Relaxed point defects in Ta7Al9Ru16 (P4/mmm)

Each is one defect in a periodic cell, named by the atoms that it adds and removes. Nearby atoms may have rearranged, and its site needn't be the most stable one. Unless it was free, the lattice is the bulk crystal's, which may come from another functional.

One Ta vacancy (Al18Ru32Ta13, net moment 1.7 μB), relaxed in r2SCAN:
63
Lattice="6.1227 6.1227 0 -6.1227 6.1227 0 0 0 12.261" pbc="T T T"
Ta -3.05 3.06 0.019
Al -0.006 3.053 0.014
Ta 3.058 3.063 0.011
Al -3.061 6.123 0.005
Al -0.007 6.134 0.004
Al 3.081 6.134 0.024
Al 6.122 6.122 0.01
Al 0.005 9.189 0
Ru 1.509 1.521 1.527
Ru -4.608 4.61 1.516
Ru -1.506 4.607 1.536
Ru 1.492 4.594 1.537
Ru 4.601 4.615 1.527
Ru -1.511 7.643 1.518
Ru 1.519 7.629 1.528
Ru -1.483 1.556 1.604
Al -3.061 3.062 3.026
Al 3.017 3.085 3.048
Ta -3.059 6.13 3.033
Ta -0.002 9.184 3.036
Ru 0.065 3.124 3.11
Al 0.021 6.084 3.095
Ta 3.029 6.089 3.083
Al 6.12 6.12 3.056
Ru 1.505 1.547 4.571
Ru -4.583 4.599 4.596
Ru -1.52 4.569 4.573
Ru -1.534 7.655 4.589
Ru 1.526 7.656 4.593
Ru 4.587 7.654 4.59
Ru -1.53 10.71 4.591
Ta -0.002 0.004 6.133
Ta -3.057 3.059 6.134
Al 0.021 3.087 6.092
Ta 3.022 3.097 6.088
Al -3.057 6.129 6.126
Ta 0.033 6.083 6.091
Al 3.038 6.1 6.108
Al -0.003 9.183 6.133
Ru -1.534 7.655 7.622
Ru -1.53 1.531 7.672
Ru 1.531 1.537 7.661
Ru -4.589 4.59 7.666
Ru -1.525 4.59 7.663
Ru 1.529 4.589 7.673
Ru 4.583 4.588 7.659
Ru 1.531 7.647 7.661
Al -3.061 3.062 9.246
Ta 0.004 3.062 9.233
Al -6.119 6.118 9.212
Ta -3.058 6.125 9.218
Al -0.005 6.131 9.203
Ta 3.063 6.122 9.233
Al -3.059 9.182 9.239
Ta -0.001 9.181 9.219
Ru -4.598 4.6 10.75
Ru -1.518 7.644 10.745
Ru -1.511 1.517 10.767
Ru -1.509 4.611 10.755
Ru 1.516 4.615 10.767
Ru 4.605 4.606 10.754
Ru -4.603 7.639 10.755
Ru 1.52 7.638 10.755
